Relaxed crystal structures

La4Ni3Au (Pmm2), relaxed in r2SCAN:
{"group": "Pmm2", "cell": {"a": 3.966, "b": 4.622, "c": 10.488}, "sites": [["La", "1a", 0, 0, 0], ["La", "1b", 0, 0.5, 0.2922], ["La", "1c", 0.5, 0, 0.4956], ["La", "1d", 0.5, 0.5, 0.7551], ["Ni", "1a", 0, 0, 0.6992], ["Ni", "1b", 0, 0.5, 0.5612], ["Ni", "1c", 0.5, 0, 0.22], ["Au", "1d", 0.5, 0.5, 0.0623]]}

MnCoNiGe (F-43m), relaxed in r2SCAN:
{"group": "F-43m", "cell": {"a": 5.781}, "sites": [["Ge", "4a", 0, 0, 0], ["Mn", "4b", 0.5, 0.5, 0.5], ["Co", "4c", 0.25, 0.25, 0.25], ["Ni", "4d", 0.75, 0.75, 0.75]]}

MnFeCo2Ni2GaGe (P-4m2), relaxed in r2SCAN:
{"group": "P-4m2", "cell": {"a": 4.07, "c": 5.766}, "sites": [["Ga", "1a", 0, 0, 0], ["Mn", "1b", 0.5, 0.5, 0], ["Ge", "1c", 0.5, 0.5, 0.5], ["Fe", "1d", 0, 0, 0.5], ["Co", "2g", 0, 0.5, 0.2609], ["Ni", "2g", 0, 0.5, 0.7438]]}

MnNi2Zn (Fm-3m), relaxed in r2SCAN:
{"group": "Fm-3m", "cell": {"a": 5.751}, "sites": [["Zn", "4a", 0, 0, 0], ["Mn", "4b", 0.5, 0.5, 0.5], ["Ni", "8c", 0.25, 0.25, 0.25]]}

MnCoNiGe (P4/nmm), relaxed in r2SCAN:
{"group": "P4/nmm", "origin": 1, "cell": {"a": 4.102, "c": 5.63}, "sites": [["Co", "2a", 0, 0, 0], ["Ni", "2b", 0, 0, 0.5], ["Mn", "2c", 0, 0.5, 0.2471], ["Ge", "2c", 0, 0.5, 0.7525]]}

MnCoNiGe (P21/m), relaxed in r2SCAN:
{"group": "P2_1/m", "cell": {"a": 5.568, "b": 4.096, "c": 5.05, "beta": 123.1}, "sites": [["Ge", "2e", 0.3436, 0.25, 0.6974], ["Mn", "2e", 0.8739, 0.25, 0.7411], ["Co", "2e", 0.3762, 0.25, 0.231], ["Ni", "2e", 0.8416, 0.25, 0.2084]]}

MnCoNiGe (P42/mmc), relaxed in r2SCAN:
{"group": "P4_2/mmc", "cell": {"a": 3.996, "c": 5.959}, "sites": [["Mn", "2c", 0, 0.5, 0], ["Ge", "2d", 0, 0.5, 0.5], ["Co", "2e", 0, 0, 0.25], ["Ni", "2f", 0.5, 0.5, 0.25]]}
